Relaxed structures from a DFT study of interstitial Ni at the Si core of the basal 30° Shockley partial in SiC (P63mc)

They can include metastable forms and reference structures, such as a clean host or a free molecule. Learned potentials proposed many of the starting structures, and made any amorphous part.

The defect in the dipole's cell (C448NiSi448), relaxed in r2SCAN:
897
Lattice="19.1785 -20.1684 -0.681 18.2296 20.1684 0.7312 0 0 12.3107" pbc="T T T"
Si 11.868 0.265 0.047
Si 17.144 0.311 0.033
Si 20.812 -2.2 0.136
C 15.394 -0.33 0.088
C 17.271 -17.957 0.189
Si 20.836 -17.333 0.193
C 20.888 -15.442 0.247
C 20.895 -5.355 0.244
Si 19.103 -4.73 0.23
C 19.048 -2.835 0.16
C 24.421 -2.807 0.19
Si 15.49 -2.219 0.194
Si 26.198 -2.158 0.235
C 15.554 -15.433 0.283
Si 19.114 -14.809 0.258
C 19.142 -12.913 0.289
C 24.502 -12.928 0.313
Si 15.586 -12.287 0.324
Si 20.926 -12.29 0.29
C 15.593 -10.403 0.325
C 20.932 -10.399 0.302
Si 17.369 -9.772 0.302
Si 22.714 -9.765 0.323
C 17.362 -7.879 0.284
C 22.705 -7.864 0.318
Si 15.582 -7.26 0.299
Si 20.918 -7.246 0.284
C 15.562 -5.375 0.272
Si 13.781 -4.755 0.312
Si 24.47 -4.703 0.279
C 13.741 -2.862 0.276
Si 10.25 -2.318 0.337
C 13.807 -12.902 0.364
C 10.258 -10.388 0.428
C 26.288 -10.406 0.383
Si 12.037 -9.773 0.376
C 12.033 -7.891 0.356
Si 10.253 -7.284 0.418
Si 26.285 -7.215 0.392
C 10.249 -5.413 0.422
C 26.281 -5.303 0.358
Si 28.071 -9.771 0.45
C 28.067 -7.859 0.476
Si 8.479 -4.784 0.495
Si 29.898 -4.708 0.545
C 8.486 -2.906 0.535
C 31.676 -5.355 0.595
C 29.953 -2.813 0.617
Si 4.999 -2.221 0.649
Si 8.667 0.248 0.591
C 3.221 -2.845 0.664
Si 31.76 -2.193 0.691
C 5.074 -0.327 0.747
C 31.873 -0.295 0.828
Si 3.326 0.312 0.775
Si 35.424 0.321 0.834
Si 30.132 0.349 0.901
C 3.426 2.202 0.872
Si 7.051 2.787 0.937
C 8.848 2.114 0.989
C 30.2 2.247 1.024
Si 33.741 2.846 0.958
C 7.09 4.684 0.995
Si 5.304 5.337 0.963
Si 7.112 7.859 1.04
Si 10.698 5.296 1.122
Si 32.019 5.376 1.068
C 10.691 7.21 1.123
Si 28.485 2.993 1.157
C 28.493 4.842 1.17
Si 26.71 5.427 1.244
C 26.709 7.303 1.234
Si 12.473 7.851 1.206
Si 28.489 7.907 1.174
C 12.466 9.751 1.216
Si 24.927 10.401 1.228
C 24.929 12.282 1.223
Si 12.475 12.919 1.247
C 24.994 2.259 1.325
C 12.498 4.683 1.258
C 23.18 4.756 1.325
Si 16.077 5.349 1.328
Si 21.403 5.375 1.345
C 16.053 7.245 1.284
C 21.383 7.266 1.311
Si 17.828 7.876 1.305
Si 23.153 7.899 1.286
C 17.819 9.765 1.292
C 23.149 9.778 1.267
Si 14.25 10.388 1.261
Si 19.597 10.399 1.292
C 14.255 12.289 1.281
C 19.604 12.293 1.299
Si 17.829 12.915 1.308
Si 23.159 12.909 1.27
C 17.854 14.804 1.338
C 23.175 14.792 1.3
Si 16.083 15.437 1.337
Si 21.411 15.431 1.336
C 14.34 2.189 1.423
C 19.705 2.216 1.431
Si 12.524 2.785 1.354
Si 17.917 2.837 1.429
Si 23.219 2.869 1.377
C 17.865 4.726 1.36
C 16.135 17.333 1.398
Si 17.924 17.964 1.415
C 23.331 -0.297 1.537
Si 19.802 0.321 1.539
Si 25.057 0.36 1.46
C 18.005 19.859 1.493
C 18.056 -0.322 1.577
Si 14.451 0.298 1.601
C 19.933 -17.959 1.717
Si 18.169 -17.328 1.736
C 16.392 -2.846 1.733
C 21.725 -2.824 1.698
Si 18.147 -2.21 1.688
Si 23.494 -2.182 1.695
C 12.662 -0.352 1.695
C 18.217 -15.439 1.791
Si 16.448 -14.804 1.822
Si 21.793 -14.816 1.796
C 21.819 -12.917 1.827
Si 18.253 -12.29 1.833
Si 23.607 -12.295 1.85
C 18.26 -10.402 1.839
Si 20.039 -9.769 1.838
C 14.695 -7.88 1.847
C 20.03 -7.873 1.825
Si 18.247 -7.253 1.817
C 18.224 -5.365 1.781
C 23.58 -5.337 1.821
Si 16.44 -4.739 1.793
Si 21.78 -4.719 1.777
C 27.207 -2.725 1.833
Si 12.828 -2.234 1.808
C 16.472 -12.912 1.853
Si 12.926 -12.272 1.914
C 12.929 -10.395 1.906
C 23.61 -10.398 1.868
Si 14.703 -9.77 1.867
Si 25.394 -9.762 1.913
C 25.387 -7.851 1.92
Si 12.914 -7.265 1.883
Si 23.597 -7.233 1.861
C 12.894 -5.379 1.867
Si 11.114 -4.758 1.944
Si 27.191 -4.66 1.906
Si 9.365 -9.772 1.976
C 9.363 -7.897 1.962
Si 7.59 -7.275 2.022
Si 28.966 -7.228 2.033
C 7.598 -5.4 2.045
C 11.067 -2.832 1.951
C 28.976 -5.323 2.051
Si 5.839 -4.75 2.105
Si 7.665 -2.259 2.116
Si 29.054 -2.162 2.147
Si 32.584 -4.724 2.158
C 5.876 -2.856 2.163
C 32.638 -2.826 2.227
Si 2.349 -2.209 2.214
C 7.827 -0.367 2.195
Si 34.435 -2.201 2.264
C 2.422 -0.314 2.291
Si 0.67 0.319 2.313
Si 6.026 0.287 2.276
C 29.274 -0.294 2.448
C 34.522 -0.305 2.36
Si 32.762 0.331 2.395
Si 27.638 0.555 2.37
C 6.126 2.174 2.443
Si 4.345 2.819 2.428
C 32.846 2.221 2.492
C 4.395 4.712 2.486
Si 9.781 2.726 2.619
Si 31.094 2.864 2.565
C 9.792 4.645 2.625
C 31.127 4.753 2.614
Si 8.001 5.308 2.558
C 8.008 7.22 2.584
C 27.62 2.376 2.715
Si 29.374 5.426 2.7
C 29.379 7.302 2.706
Si 9.793 7.848 2.652
C 9.788 9.753 2.679
Si 11.57 10.39 2.745
Si 25.851 2.924 2.832
C 25.828 4.796 2.801
Si 13.395 5.328 2.8
Si 24.054 5.4 2.847
C 13.376 7.23 2.76
C 24.043 7.285 2.822
Si 15.155 7.865 2.811
Si 20.493 7.885 2.847
Si 25.818 7.907 2.779
C 15.145 9.758 2.806
C 20.486 9.771 2.83
C 25.815 9.78 2.76
Si 16.926 10.394 2.829
Si 22.262 10.404 2.81
C 11.57 12.298 2.771
C 16.933 12.291 2.842
C 22.268 12.291 2.811
Si 15.154 12.914 2.83
Si 20.496 12.915 2.839
C 11.607 2.135 2.896
C 22.353 2.232 2.935
C 15.191 4.713 2.868
C 20.526 4.737 2.896
Si 18.745 5.361 2.891
C 18.721 7.256 2.851
C 15.18 14.807 2.861
C 20.518 14.802 2.869
Si 18.75 15.436 2.886
C 18.797 17.329 2.943
C 26.055 -0.243 3
C 17.037 2.206 2.977
Si 15.239 2.824 2.951
Si 20.574 2.849 2.956
C 15.402 -0.334 3.133
C 20.694 -0.311 3.098
Si 17.148 0.311 3.091
Si 22.439 0.337 3.055
C 19.047 -2.834 3.241
Si 20.811 -2.199 3.216
C 17.272 -17.956 3.265
Si 20.837 -17.333 3.269
C 20.889 -15.443 3.324
Si 19.115 -14.809 3.335
C 15.562 -5.376 3.347
C 20.894 -5.354 3.322
Si 19.103 -4.729 3.309
C 13.742 -2.867 3.333
C 24.447 -2.787 3.265
Si 15.49 -2.222 3.259
Si 26.236 -2.117 3.291
Si 11.791 0.254 3.296
C 15.555 -15.432 3.36
C 13.808 -12.901 3.441
C 19.142 -12.914 3.367
C 24.5 -12.925 3.39
Si 15.587 -12.287 3.4
Si 20.926 -12.291 3.367
C 15.593 -10.403 3.399
C 20.932 -10.399 3.379
Si 17.37 -9.772 3.379
Si 22.714 -9.765 3.401
C 12.034 -7.891 3.434
C 17.362 -7.879 3.361
C 22.704 -7.864 3.395
Si 15.583 -7.261 3.376
Si 20.917 -7.245 3.362
C 26.281 -5.303 3.435
Si 13.782 -4.758 3.384
Si 24.478 -4.691 3.356
C 10.257 -10.386 3.506
C 26.288 -10.406 3.461
Si 12.037 -9.773 3.452
Si 28.071 -9.771 3.528
Si 10.253 -7.286 3.486
Si 26.285 -7.215 3.468
C 10.248 -5.415 3.492
C 28.067 -7.858 3.553
Si 8.476 -4.79 3.584
Si 29.895 -4.702 3.626
C 8.474 -2.917 3.646
Si 10.229 -2.316 3.598
C 31.673 -5.352 3.673
C 3.221 -2.844 3.736
C 29.938 -2.805 3.695
Si 5 -2.221 3.718
Si 31.751 -2.188 3.772
C 5.084 -0.327 3.791
Si 3.33 0.312 3.832
Si 8.594 0.262 3.841
C 31.864 -0.293 3.926
Si 35.427 0.322 3.909
C 3.429 2.202 3.946
Si 30.106 0.353 3.999
Si 7.036 2.802 4.022
Si 33.743 2.848 4.034
Si 5.3 5.342 4.041
C 8.812 2.138 4.085
C 30.207 2.243 4.107
C 7.082 4.694 4.074
Si 32.021 5.377 4.145
Si 7.112 7.859 4.117
C 10.218 -0.507 4.16
Si 28.477 2.931 4.237
C 28.488 4.807 4.248
Si 10.7 5.296 4.196
C 10.691 7.21 4.199
C 12.503 4.688 4.33
Si 26.714 5.42 4.322
C 26.711 7.299 4.311
Si 12.473 7.851 4.283
Si 28.488 7.91 4.253
C 12.466 9.752 4.293
C 23.15 9.778 4.344
Si 14.249 10.389 4.339
Si 24.927 10.402 4.306
C 24.93 12.283 4.3
Si 12.473 12.921 4.325
Si 23.159 12.91 4.345
C 24.997 2.266 4.394
Si 12.537 2.795 4.426
C 17.863 4.725 4.438
C 23.182 4.756 4.402
Si 16.076 5.348 4.406
Si 21.404 5.375 4.422
C 16.052 7.245 4.362
C 21.384 7.266 4.388
Si 17.828 7.876 4.383
Si 23.154 7.899 4.363
C 17.818 9.765 4.37
Si 19.597 10.399 4.37
C 14.254 12.29 4.359
C 19.604 12.292 4.377
Si 17.829 12.915 4.385
C 17.854 14.804 4.416
C 23.175 14.793 4.373
Si 16.083 15.438 4.415
Si 21.411 15.432 4.411
Si 25.115 0.375 4.506
C 14.357 2.191 4.495
C 19.701 2.216 4.51
Si 17.913 2.836 4.507
Si 23.223 2.869 4.45
C 16.136 17.333 4.475
Si 17.925 17.964 4.492
C 23.363 -0.287 4.592
Si 19.793 0.32 4.618
C 18.007 19.859 4.57
C 18.038 -0.32 4.658
Si 14.536 0.297 4.663
C 19.935 -17.96 4.795
Si 18.17 -17.329 4.813
C 16.381 -2.843 4.812
C 21.731 -2.82 4.772
Si 18.14 -2.209 4.765
Si 23.503 -2.173 4.764
C 12.847 -0.367 4.751
C 18.217 -15.439 4.869
Si 16.448 -14.805 4.9
Si 21.79 -14.812 4.874
C 16.472 -12.911 4.931
C 21.818 -12.915 4.905
Si 18.252 -12.29 4.911
Si 23.606 -12.295 4.928
C 18.26 -10.402 4.917
C 23.61 -10.398 4.946
Si 14.708 -9.776 4.944
Si 20.038 -9.769 4.915
C 14.706 -7.893 4.924
C 20.029 -7.873 4.902
Si 18.245 -7.253 4.894
Si 23.597 -7.232 4.936
C 12.928 -5.418 4.945
C 18.221 -5.364 4.859
C 23.581 -5.336 4.894
Si 16.435 -4.738 4.871
Si 21.783 -4.717 4.852
C 27.198 -2.731 4.898
Si 12.873 -2.261 4.882
Si 12.926 -12.272 4.991
C 12.929 -10.395 4.984
Si 25.394 -9.763 4.99
C 9.365 -7.889 5.041
C 25.387 -7.851 4.996
Si 12.93 -7.285 4.961
Si 11.154 -4.837 5.018
Si 27.188 -4.66 4.982
C 11.167 -3.008 5.02
Si 9.366 -9.769 5.054
Si 7.588 -7.277 5.101
Si 28.965 -7.227 5.111
C 7.59 -5.404 5.125
C 28.973 -5.323 5.129
Si 5.829 -4.755 5.183
Si 32.585 -4.724 5.234
C 5.844 -2.869 5.242
Si 7.602 -2.251 5.198
Si 29.026 -2.147 5.224
C 32.64 -2.829 5.3
Si 2.356 -2.209 5.292
Si 34.437 -2.201 5.339
C 7.615 -0.358 5.295
C 2.44 -0.313 5.367
C 34.536 -0.306 5.433
Si 0.678 0.317 5.39
Si 5.929 0.303 5.367
C 29.167 -0.261 5.505
Si 32.785 0.332 5.461
C 6.101 2.188 5.524
Si 4.334 2.831 5.508
C 32.853 2.223 5.568
Si 31.101 2.868 5.636
C 4.389 4.72 5.564
Si 8.003 5.309 5.635
Si 9.8 2.74 5.687
C 9.797 4.652 5.702
C 31.13 4.756 5.689
C 8.009 7.22 5.662
Si 9.793 7.847 5.73
C 27.592 2.372 5.784
Si 29.374 5.424 5.766
C 13.374 7.228 5.839
C 29.379 7.3 5.779
C 9.788 9.753 5.756
C 25.817 9.781 5.837
Si 11.57 10.391 5.822
C 11.57 12.299 5.849
C 10.244 -0.515 5.899
Si 25.839 2.934 5.902
C 15.189 4.712 5.949
C 25.824 4.802 5.879
Si 13.393 5.325 5.88
Si 24.052 5.403 5.925
C 18.722 7.256 5.928
C 24.043 7.287 5.9
Si 15.154 7.865 5.888
Si 20.494 7.886 5.924
Si 25.819 7.906 5.856
C 15.144 9.758 5.884
C 20.487 9.771 5.908
Si 16.926 10.394 5.906
Si 22.263 10.404 5.888
C 16.933 12.29 5.919
C 22.269 12.293 5.889
Si 15.154 12.914 5.907
Si 20.497 12.916 5.916
C 15.181 14.806 5.938
C 20.519 14.803 5.947
C 11.638 2.154 5.956
C 22.357 2.232 6.01
Si 15.235 2.823 6.032
Si 20.576 2.848 6.032
C 20.528 4.737 5.972
Si 18.746 5.361 5.968
Si 18.752 15.436 5.964
C 18.801 17.331 6.021
C 25.953 -0.28 6.052
Si 22.455 0.338 6.117
C 17.034 2.206 6.059
C 15.393 -0.33 6.244
C 20.705 -0.311 6.168
Si 11.868 0.265 6.202
Si 17.143 0.312 6.188
Si 27.599 0.552 6.156
C 17.273 -17.957 6.343
Si 20.836 -17.333 6.348
C 19.049 -2.834 6.314
C 24.43 -2.801 6.342
Si 15.49 -2.219 6.349
Si 20.813 -2.199 6.289
Si 26.207 -2.137 6.349
C 15.555 -15.433 6.438
C 20.888 -15.442 6.402
Si 19.114 -14.809 6.413
C 19.141 -12.914 6.445
Si 20.926 -12.291 6.446
C 17.362 -7.879 6.44
Si 20.918 -7.245 6.439
C 15.562 -5.375 6.427
C 20.895 -5.354 6.398
Si 19.104 -4.729 6.385
Si 24.472 -4.699 6.434
C 13.741 -2.863 6.432
C 13.807 -12.902 6.519
C 24.502 -12.928 6.468
Si 15.586 -12.287 6.479
C 15.593 -10.403 6.48
C 20.932 -10.399 6.457
C 26.288 -10.406 6.538
Si 12.037 -9.773 6.531
Si 17.369 -9.772 6.457
Si 22.714 -9.765 6.478
C 12.033 -7.891 6.512
C 22.705 -7.864 6.471
Si 15.582 -7.261 6.454
Si 26.283 -7.217 6.545
C 26.278 -5.307 6.511
Si 13.781 -4.756 6.467
Si 10.25 -2.318 6.492
C 10.257 -10.389 6.583
Si 28.071 -9.771 6.605
C 28.066 -7.859 6.631
Si 10.253 -7.285 6.573
C 10.249 -5.413 6.577
C 31.674 -5.352 6.75
Si 8.479 -4.784 6.651
Si 29.896 -4.699 6.697
C 8.486 -2.906 6.69
Si 8.667 0.248 6.747
C 3.221 -2.845 6.82
C 29.941 -2.803 6.76
Si 4.999 -2.221 6.805
Si 31.757 -2.191 6.841
C 5.074 -0.327 6.903
Si 3.326 0.312 6.931
C 31.9 -0.297 6.978
Si 35.427 0.321 6.987
Si 30.167 0.35 7.041
C 3.426 2.202 7.027
C 8.848 2.114 7.144
Si 7.051 2.787 7.092
Si 33.743 2.846 7.112
Si 5.304 5.337 7.118
C 30.209 2.248 7.173
C 7.09 4.684 7.15
Si 32.02 5.377 7.223
Si 7.112 7.858 7.195
Si 28.483 2.971 7.3
C 28.493 4.828 7.32
Si 10.698 5.296 7.277
C 10.691 7.21 7.278
Si 28.489 7.906 7.329
C 12.498 4.683 7.414
Si 26.712 5.421 7.399
C 16.053 7.245 7.439
C 26.709 7.299 7.389
Si 12.473 7.852 7.361
Si 23.154 7.898 7.441
C 12.465 9.752 7.37
C 17.819 9.765 7.447
C 23.15 9.777 7.422
Si 14.249 10.389 7.416
Si 19.597 10.399 7.448
Si 24.927 10.4 7.384
C 14.254 12.29 7.436
C 24.929 12.281 7.379
Si 12.473 12.922 7.402
Si 23.159 12.909 7.425
C 24.994 2.262 7.467
Si 12.524 2.785 7.51
Si 23.221 2.87 7.528
C 17.865 4.726 7.515
C 23.181 4.757 7.479
Si 16.077 5.349 7.483
Si 21.403 5.375 7.499
C 21.384 7.266 7.466
Si 17.828 7.876 7.46
C 19.604 12.293 7.454
Si 17.829 12.915 7.463
C 17.854 14.804 7.493
C 23.175 14.792 7.455
Si 16.083 15.438 7.492
Si 21.411 15.431 7.491
Si 25.074 0.369 7.586
C 14.34 2.189 7.579
C 19.705 2.216 7.586
Si 17.917 2.837 7.584
C 16.136 17.333 7.552
Si 17.925 17.964 7.57
C 18.007 19.859 7.647
C 18.056 -0.322 7.731
C 23.343 -0.293 7.684
Si 19.803 0.321 7.692
C 21.723 -2.823 7.85
Si 18.148 -2.21 7.842
Si 23.491 -2.179 7.84
Si 14.451 0.298 7.757
C 19.932 -17.959 7.873
Si 18.168 -17.329 7.891
C 18.217 -15.439 7.947
C 18.224 -5.365 7.936
Si 16.44 -4.739 7.948
Si 21.78 -4.719 7.93
C 16.392 -2.846 7.888
C 12.662 -0.352 7.85
Si 16.448 -14.805 7.977
Si 21.793 -14.816 7.951
C 16.472 -12.912 8.009
C 21.819 -12.917 7.982
Si 18.252 -12.29 7.989
Si 23.606 -12.295 8.005
C 18.26 -10.402 7.994
C 23.609 -10.399 8.023
Si 14.703 -9.771 8.022
Si 20.039 -9.769 7.993
C 14.695 -7.88 8.002
C 20.03 -7.873 7.979
Si 12.913 -7.266 8.039
Si 18.247 -7.253 7.972
Si 23.596 -7.236 8.014
C 12.894 -5.379 8.023
C 23.578 -5.341 7.973
C 27.204 -2.738 7.952
Si 12.828 -2.234 7.963
Si 12.925 -12.274 8.069
C 12.928 -10.396 8.062
Si 9.365 -9.773 8.131
Si 25.393 -9.764 8.068
C 9.362 -7.897 8.117
C 25.387 -7.853 8.073
Si 11.114 -4.758 8.099
Si 27.192 -4.666 8.053
C 11.067 -2.832 8.106
Si 7.59 -7.275 8.178
Si 28.966 -7.229 8.187
C 7.598 -5.4 8.2
C 28.977 -5.324 8.203
Si 5.839 -4.75 8.26
Si 32.584 -4.724 8.312
C 5.876 -2.856 8.318
Si 7.665 -2.259 8.272
Si 29.055 -2.153 8.305
C 32.638 -2.826 8.378
Si 2.349 -2.209 8.37
Si 34.436 -2.201 8.418
C 7.827 -0.367 8.35
C 2.421 -0.314 8.447
Si 6.026 0.287 8.431
C 34.531 -0.306 8.514
Si 0.669 0.319 8.469
Si 32.775 0.329 8.547
Si 27.664 0.543 8.536
C 29.328 -0.29 8.575
C 6.126 2.174 8.599
C 32.849 2.22 8.646
Si 4.344 2.819 8.583
C 4.395 4.712 8.641
Si 31.096 2.864 8.716
Si 8.001 5.308 8.714
C 8.008 7.22 8.739
Si 9.781 2.726 8.774
C 9.792 4.645 8.78
C 31.128 4.753 8.768
Si 9.793 7.848 8.807
C 9.788 9.753 8.834
C 27.621 2.371 8.861
Si 29.372 5.421 8.851
C 13.376 7.23 8.915
C 29.378 7.298 8.86
Si 25.818 7.905 8.934
C 25.816 9.779 8.915
Si 11.57 10.39 8.9
C 11.571 12.297 8.926
Si 25.853 2.915 8.979
C 15.191 4.713 9.023
C 25.828 4.791 8.956
Si 13.396 5.328 8.955
Si 18.745 5.361 9.046
Si 24.055 5.398 9.002
C 18.721 7.255 9.006
C 24.044 7.283 8.978
Si 15.155 7.865 8.966
Si 20.493 7.885 9.002
C 15.145 9.758 8.961
C 20.486 9.771 8.985
Si 16.926 10.394 8.984
Si 22.262 10.403 8.965
C 16.933 12.291 8.997
C 22.268 12.291 8.966
Si 15.154 12.914 8.985
Si 20.496 12.915 8.994
C 15.181 14.807 9.015
C 20.518 14.802 9.024
Si 18.75 15.436 9.042
C 25.989 -0.252 9.115
C 11.607 2.135 9.052
C 17.037 2.206 9.132
C 22.355 2.231 9.088
Si 15.239 2.824 9.106
Si 20.575 2.849 9.11
C 20.526 4.737 9.05
C 18.797 17.33 9.099
C 20.694 -0.312 9.249
Si 17.148 0.31 9.245
Si 22.439 0.336 9.201
C 15.403 -0.334 9.288
C 17.272 -17.957 9.421
Si 20.837 -17.333 9.424
C 19.047 -2.834 9.396
C 24.418 -2.806 9.416
Si 15.491 -2.222 9.414
Si 20.811 -2.2 9.37
Si 26.181 -2.161 9.375
C 15.554 -15.434 9.516
C 20.889 -15.443 9.48
Si 19.114 -14.809 9.49
C 19.141 -12.914 9.522
C 24.5 -12.925 9.546
Si 20.926 -12.291 9.523
C 20.932 -10.399 9.535
Si 17.37 -9.772 9.534
C 17.362 -7.879 9.516
C 22.704 -7.866 9.55
Si 15.583 -7.261 9.531
Si 20.917 -7.246 9.517
C 15.563 -5.376 9.502
C 20.894 -5.355 9.477
Si 13.783 -4.758 9.54
Si 19.103 -4.729 9.464
Si 24.472 -4.706 9.512
C 13.742 -2.867 9.488
Si 11.792 0.254 9.451
C 13.807 -12.902 9.597
Si 15.586 -12.288 9.555
C 15.593 -10.403 9.555
C 26.288 -10.406 9.616
Si 12.037 -9.773 9.607
Si 22.714 -9.766 9.556
C 12.034 -7.892 9.589
Si 10.253 -7.286 9.641
Si 26.285 -7.218 9.622
C 10.248 -5.415 9.647
C 26.281 -5.307 9.587
C 10.257 -10.388 9.661
Si 28.071 -9.771 9.682
C 28.067 -7.86 9.708
Si 8.476 -4.79 9.74
C 31.677 -5.356 9.828
Si 29.898 -4.71 9.777
C 8.474 -2.917 9.801
C 29.949 -2.818 9.844
Si 10.229 -2.316 9.753
C 3.221 -2.844 9.891
Si 5 -2.221 9.874
Si 31.758 -2.189 9.924
C 5.083 -0.327 9.946
Si 3.33 0.312 9.988
Si 8.594 0.262 9.996
C 31.883 -0.295 10.078
Si 35.427 0.321 10.067
Si 30.131 0.353 10.14
C 3.429 2.202 10.102
C 8.812 2.138 10.24
Si 7.036 2.802 10.177
Si 33.742 2.846 10.19
C 7.082 4.694 10.229
Si 5.3 5.342 10.197
C 10.218 -0.507 10.315
C 30.208 2.242 10.26
Si 32.02 5.376 10.301
Si 7.111 7.858 10.272
Si 28.475 2.93 10.386
C 28.488 4.806 10.402
Si 10.7 5.296 10.351
C 10.691 7.21 10.355
Si 12.474 7.851 10.438
Si 28.488 7.909 10.407
C 12.466 9.751 10.448
C 12.503 4.687 10.485
Si 26.713 5.417 10.476
C 16.052 7.244 10.517
C 21.384 7.266 10.543
C 26.71 7.297 10.466
Si 17.828 7.876 10.538
Si 23.153 7.899 10.518
C 17.818 9.765 10.525
C 23.15 9.778 10.499
Si 14.25 10.388 10.494
Si 19.597 10.399 10.526
Si 24.927 10.401 10.46
C 14.256 12.288 10.514
C 19.604 12.292 10.533
C 24.93 12.283 10.455
Si 12.475 12.919 10.48
Si 17.829 12.915 10.541
Si 23.159 12.91 10.5
C 23.175 14.793 10.528
Ni 27.325 -0.702 10.594
C 24.996 2.267 10.551
Si 12.537 2.796 10.581
Si 23.221 2.87 10.605
C 17.864 4.725 10.593
C 23.181 4.757 10.557
Si 16.076 5.348 10.562
Si 21.403 5.375 10.576
C 17.854 14.804 10.571
Si 16.083 15.437 10.57
Si 21.411 15.432 10.567
C 16.135 17.333 10.63
Si 17.925 17.963 10.648
C 23.341 -0.294 10.748
Si 25.071 0.381 10.665
C 14.357 2.191 10.651
C 19.703 2.215 10.665
Si 17.914 2.835 10.662
C 18.006 19.859 10.727
C 18.039 -0.32 10.812
Si 14.536 0.297 10.819
Si 19.794 0.32 10.772
C 21.727 -2.823 10.928
Si 18.141 -2.209 10.921
Si 23.496 -2.178 10.923
C 12.847 -0.367 10.907
C 19.935 -17.96 10.951
Si 18.169 -17.33 10.969
C 18.217 -15.44 11.024
Si 21.79 -14.812 11.029
Si 18.246 -7.253 11.05
C 18.221 -5.364 11.014
Si 16.435 -4.738 11.027
Si 21.781 -4.72 11.008
C 16.381 -2.843 10.967
Si 12.873 -2.261 11.037
Si 16.447 -14.805 11.055
C 16.471 -12.912 11.087
C 21.818 -12.914 11.06
Si 12.925 -12.272 11.146
Si 18.252 -12.29 11.066
Si 23.606 -12.295 11.083
C 12.929 -10.395 11.139
C 18.259 -10.402 11.072
C 23.61 -10.398 11.102
Si 14.708 -9.776 11.099
Si 20.038 -9.769 11.071
Si 25.394 -9.763 11.146
C 14.706 -7.893 11.08
C 20.029 -7.873 11.058
Si 12.93 -7.285 11.116
Si 23.597 -7.236 11.093
C 12.928 -5.418 11.1
C 23.579 -5.342 11.051
Si 27.194 -4.671 11.136
C 27.207 -2.774 11.102
Si 9.366 -9.769 11.209
C 9.365 -7.889 11.196
C 25.388 -7.851 11.152
Si 11.154 -4.837 11.173
C 11.167 -3.008 11.175
Si 7.588 -7.277 11.257
Si 28.968 -7.232 11.265
C 7.59 -5.405 11.28
C 28.978 -5.332 11.282
Si 5.829 -4.756 11.338
Si 32.585 -4.726 11.39
C 5.844 -2.869 11.397
Si 7.602 -2.251 11.354
Si 2.356 -2.209 11.447
Si 29.062 -2.184 11.383
C 32.64 -2.83 11.457
Si 34.437 -2.202 11.496
C 7.615 -0.358 11.45
C 2.44 -0.313 11.523
Si 0.677 0.317 11.546
Si 5.929 0.303 11.523
C 29.186 -0.273 11.645
C 34.532 -0.307 11.594
Si 32.779 0.331 11.621
C 6.102 2.188 11.679
C 32.85 2.221 11.725
Si 4.334 2.831 11.663
C 4.389 4.72 11.719
Si 9.8 2.74 11.842
Si 31.098 2.864 11.792
C 31.128 4.753 11.846
Si 8.003 5.309 11.79
C 8.009 7.22 11.817
C 9.797 4.652 11.857
Si 29.373 5.425 11.92
C 29.379 7.3 11.934
Si 9.794 7.847 11.885
C 9.788 9.752 11.912
C 27.591 2.416 11.953
C 25.818 4.807 12.037
Si 13.393 5.325 12.036
C 13.374 7.228 11.994
Si 15.154 7.864 12.044
Si 25.818 7.907 12.01
C 15.144 9.757 12.039
C 25.816 9.781 11.992
Si 11.571 10.389 11.978
Si 22.263 10.404 12.043
C 11.572 12.295 12.004
C 22.269 12.293 12.044
C 10.244 -0.515 12.055
C 11.638 2.154 12.111
Si 25.831 2.941 12.063
C 15.189 4.712 12.104
C 20.528 4.737 12.128
Si 18.746 5.361 12.124
Si 24.048 5.406 12.08
C 18.721 7.255 12.083
C 24.041 7.289 12.055
Si 20.494 7.886 12.08
C 20.487 9.771 12.063
Si 16.926 10.393 12.062
C 16.933 12.29 12.075
Si 15.155 12.913 12.062
Si 20.497 12.916 12.072
C 15.181 14.805 12.093
C 20.519 14.803 12.102
Si 18.751 15.436 12.12
C 25.907 -0.281 12.242
C 17.035 2.206 12.214
C 22.358 2.231 12.167
Si 15.235 2.823 12.187
Si 20.577 2.848 12.188
C 18.8 17.331 12.177
C 20.7 -0.312 12.326
Si 22.447 0.335 12.278
Si 27.572 0.623 12.343
